Relaxed surfaces of K4NaNb5O15 (Pm)

Miller indices refer to the conventional cell with roughly a = 5.8 Å, b = 4.0 Å, c = 29.1 Å, beta = 90.8°. A slab's termination, or an adsorbate's site, needn't be the most stable one. Unless it was free, the lattice is the bulk crystal's, which may come from another functional.

A (10-5) slab (24 K, 6 Na, 30 Nb and 90 O atoms), relaxed in r2SCAN with the first 50 atoms held:
150
Lattice="3.9557 0 0 0 40.1297 0 0 0 26.128" pbc="T T F"
Na 0 8.107 11.842
Na 0 16.068 11.853
K 0 0.119 12.098
K 0 4.153 12.089
K 0 12.126 12.103
K 0 20.082 12.123
K 0 24.099 12.114
K 0 28.132 12.119
K 0 32.17 12.112
K 0 36.21 12.105
O 1.978 2.187 12.201
O 1.978 6.261 12.195
O 1.978 10.109 12.207
O 1.978 14.232 12.211
O 1.978 18.068 12.219
O 1.978 22.158 12.229
O 1.978 26.17 12.223
O 1.978 30.216 12.217
O 1.978 34.253 12.208
O 1.978 38.295 12.202
Nb 1.978 2.109 14.064
Nb 1.978 6.124 14.05
Nb 1.978 10.075 14.056
Nb 1.978 14.083 14.059
Nb 1.978 18.023 14.067
Nb 1.978 22.049 14.084
Nb 1.978 26.078 14.087
Nb 1.978 30.116 14.082
Nb 1.978 34.156 14.074
Nb 1.978 38.197 14.067
O 1.978 0.227 14.213
O 1.978 4.226 14.204
O 0 6.193 14.236
O 1.978 12.177 14.201
O 0 18.161 14.239
O 1.978 20.164 14.21
O 1.978 24.203 14.23
O 0 26.223 14.247
O 1.978 28.242 14.217
O 0 30.262 14.24
O 1.978 32.283 14.213
O 0 34.303 14.233
O 1.978 36.322 14.202
O 0 38.34 14.228
O 0 2.264 14.255
O 1.978 8.192 14.276
O 0 10.226 14.258
O 0 14.143 14.252
O 1.978 16.146 14.286
O 0 22.185 14.252
K 0 4.105 7.946
K 0 8.152 7.92
K 0 16.101 7.887
K 0 24.073 7.928
K 0 0.082 7.953
K 0 28.133 7.957
K 0 32.159 7.962
K 0 36.185 7.958
O 1.978 2.153 8.091
O 1.978 6.182 8.089
O 1.978 10.259 8.119
O 1.978 14.093 8.101
O 1.978 18.209 8.11
O 1.978 22.061 8.11
O 1.978 26.144 8.095
O 1.978 30.173 8.102
O 1.978 34.205 8.098
O 1.978 38.241 8.093
Na 0 12.052 8.378
Na 0 20.074 8.402
Nb 1.978 2.069 9.905
Nb 1.978 6.099 9.903
Nb 1.978 10.104 9.925
Nb 1.978 14.1 9.906
Nb 1.978 18.091 9.913
Nb 1.978 22.088 9.913
Nb 1.978 26.1 9.905
Nb 1.978 30.121 9.915
Nb 1.978 34.145 9.911
Nb 1.978 38.172 9.907
O 1.978 0.16 10.081
O 0 2.192 10.118
O 1.978 4.199 10.092
O 0 6.25 10.142
O 1.978 8.202 10.103
O 0 10.203 10.144
O 0 14.208 10.144
O 1.978 16.163 10.101
O 0 18.158 10.143
O 0 22.135 10.128
O 1.978 24.149 10.086
O 0 26.17 10.128
O 1.978 28.178 10.097
O 0 30.203 10.132
O 1.978 32.213 10.094
O 0 34.241 10.126
O 1.978 36.251 10.089
O 0 38.281 10.12
O 1.978 12.187 10.159
O 1.978 20.143 10.151
Na 0 4.134 15.853
Na 0 12.069 15.866
K 0 0.18 16.198
K 0 8.134 16.216
K 0 16.076 16.233
K 0 20.11 16.22
K 0 24.148 16.225
K 0 28.19 16.218
K 0 32.231 16.211
K 0 36.268 16.202
O 1.978 2.311 16.301
O 1.978 6.075 16.329
O 1.978 10.3 16.305
O 1.978 34.29 16.348
O 1.978 38.313 16.335
O 1.978 14.034 16.353
O 1.978 18.166 16.367
O 1.978 22.176 16.366
O 1.978 26.219 16.363
O 1.978 30.254 16.356
Nb 1.978 2.185 18.111
Nb 1.978 6.085 18.137
Nb 1.978 10.137 18.112
Nb 1.978 38.272 18.146
Nb 1.978 14.027 18.164
Nb 1.978 18.073 18.176
Nb 1.978 22.112 18.18
Nb 1.978 26.155 18.176
Nb 1.978 30.196 18.169
Nb 1.978 34.236 18.16
O 1.978 0.298 18.337
O 1.978 8.266 18.312
O 0 2.291 18.378
O 0 6.268 18.416
O 0 10.262 18.379
O 0 14.236 18.434
O 1.978 16.229 18.396
O 1.978 20.271 18.433
O 1.978 24.306 18.422
O 1.978 28.34 18.417
O 1.978 32.371 18.406
O 0 34.384 18.447
O 1.978 36.4 18.395
O 0 38.412 18.438
O 1.978 4.254 18.513
O 0 18.25 18.469
O 0 22.289 18.465
O 0 26.322 18.463
O 0 30.354 18.455
O 1.978 12.218 18.55

A (10-5) slab (24 K, 6 Na, 30 Nb and 90 O atoms), relaxed in r2SCAN with the first 52 atoms held:
150
Lattice="3.9557 0 0 0 40.1297 0 0 0 27.7361" pbc="T T F"
Na 0 4.112 11.832
Na 0 12.073 11.842
K 0 0.158 12.078
K 0 8.131 12.093
K 0 16.087 12.112
K 0 20.104 12.104
K 0 24.137 12.108
K 0 28.176 12.102
K 0 32.215 12.095
K 0 36.253 12.088
O 1.978 2.266 12.185
O 1.978 6.114 12.196
O 1.978 10.237 12.201
O 1.978 14.073 12.208
O 1.978 18.163 12.218
O 1.978 22.176 12.213
O 1.978 26.221 12.206
O 1.978 30.258 12.197
O 1.978 34.3 12.191
O 1.978 38.322 12.19
Nb 1.978 2.129 14.04
Nb 1.978 6.08 14.045
Nb 1.978 10.088 14.049
Nb 1.978 14.028 14.057
Nb 1.978 18.055 14.074
Nb 1.978 22.083 14.077
Nb 1.978 26.121 14.072
Nb 1.978 30.161 14.064
Nb 1.978 34.202 14.057
Nb 1.978 38.244 14.054
O 1.978 0.231 14.194
O 0 2.198 14.225
O 0 6.231 14.247
O 1.978 8.182 14.191
O 0 10.148 14.242
O 0 14.166 14.228
O 1.978 16.169 14.2
O 0 18.19 14.241
O 1.978 20.208 14.22
O 0 22.228 14.236
O 1.978 24.247 14.207
O 0 26.268 14.229
O 1.978 28.288 14.202
O 0 30.308 14.222
O 1.978 32.327 14.192
O 0 34.345 14.217
O 1.978 36.362 14.202
O 0 38.398 14.244
O 1.978 4.197 14.266
O 1.978 12.151 14.275
Na 0 0.117 15.894
Na 0 8.078 15.904
K 0 4.273 7.769
K 0 12.078 7.758
K 0 0.21 7.903
K 0 20.094 7.895
K 0 24.168 7.931
K 0 28.202 7.935
K 0 32.236 7.924
K 0 36.282 7.91
O 1.978 2.178 8.044
O 1.978 30.216 8.05
O 1.978 34.243 8.036
O 1.978 38.277 8.031
O 1.978 6.003 8.064
O 1.978 10.318 8.059
O 1.978 14.208 8.08
O 1.978 18.087 8.065
O 1.978 22.161 8.052
O 1.978 26.189 8.058
Na 0 16.052 8.386
Nb 1.978 2.235 9.849
Nb 1.978 6.213 9.808
Nb 1.978 10.095 9.801
Nb 1.978 34.273 9.843
Nb 1.978 38.319 9.838
Nb 1.978 14.074 9.875
Nb 1.978 18.104 9.862
Nb 1.978 22.138 9.857
Nb 1.978 26.181 9.865
Nb 1.978 30.227 9.857
O 1.978 0.114 10.064
O 0 2.115 10.118
O 1.978 4.115 10.131
O 1.978 8.155 10.108
O 0 10.245 10.147
O 1.978 12.19 10.132
O 0 14.199 10.133
O 1.978 16.173 10.125
O 0 18.162 10.108
O 1.978 20.17 10.068
O 0 22.179 10.109
O 1.978 24.186 10.075
O 0 26.192 10.113
O 1.978 28.204 10.072
O 0 30.205 10.106
O 1.978 32.219 10.065
O 0 34.215 10.096
O 1.978 36.231 10.055
O 0 38.223 10.091
O 0 6.054 10.15
K 0 36.333 16.131
K 0 4.176 16.166
K 0 12.08 16.191
K 0 16.098 16.185
K 0 20.125 16.197
K 0 24.16 16.191
K 0 28.202 16.184
K 0 32.242 16.171
O 1.978 2.09 16.386
O 1.978 6.306 16.4
O 1.978 10.017 16.425
O 1.978 14.132 16.417
O 1.978 18.134 16.41
O 1.978 22.181 16.405
O 1.978 26.23 16.399
O 1.978 30.293 16.398
O 1.978 34.386 16.416
O 1.978 38.417 16.394
Nb 1.978 2.223 18.17
Nb 1.978 6.211 18.185
Nb 1.978 10.067 18.21
Nb 1.978 14.058 18.208
Nb 1.978 18.063 18.208
Nb 1.978 22.092 18.204
Nb 1.978 26.134 18.2
Nb 1.978 30.191 18.2
Nb 1.978 34.27 18.211
Nb 1.978 38.459 18.195
O 1.978 4.159 18.365
O 1.978 12.144 18.425
O 1.978 20.232 18.44
O 1.978 24.291 18.438
O 1.978 28.361 18.437
O 0 2.159 18.478
O 0 6.145 18.476
O 0 10.154 18.504
O 0 14.166 18.515
O 1.978 16.185 18.455
O 0 18.21 18.509
O 0 22.261 18.509
O 0 26.325 18.506
O 0 30.403 18.51
O 1.978 32.446 18.456
O 0 38.33 18.544
O 1.978 0.174 18.581
O 1.978 8.144 18.594
O 0 34.46 18.606
O 1.978 36.432 18.741
Na 0 36.408 19.729
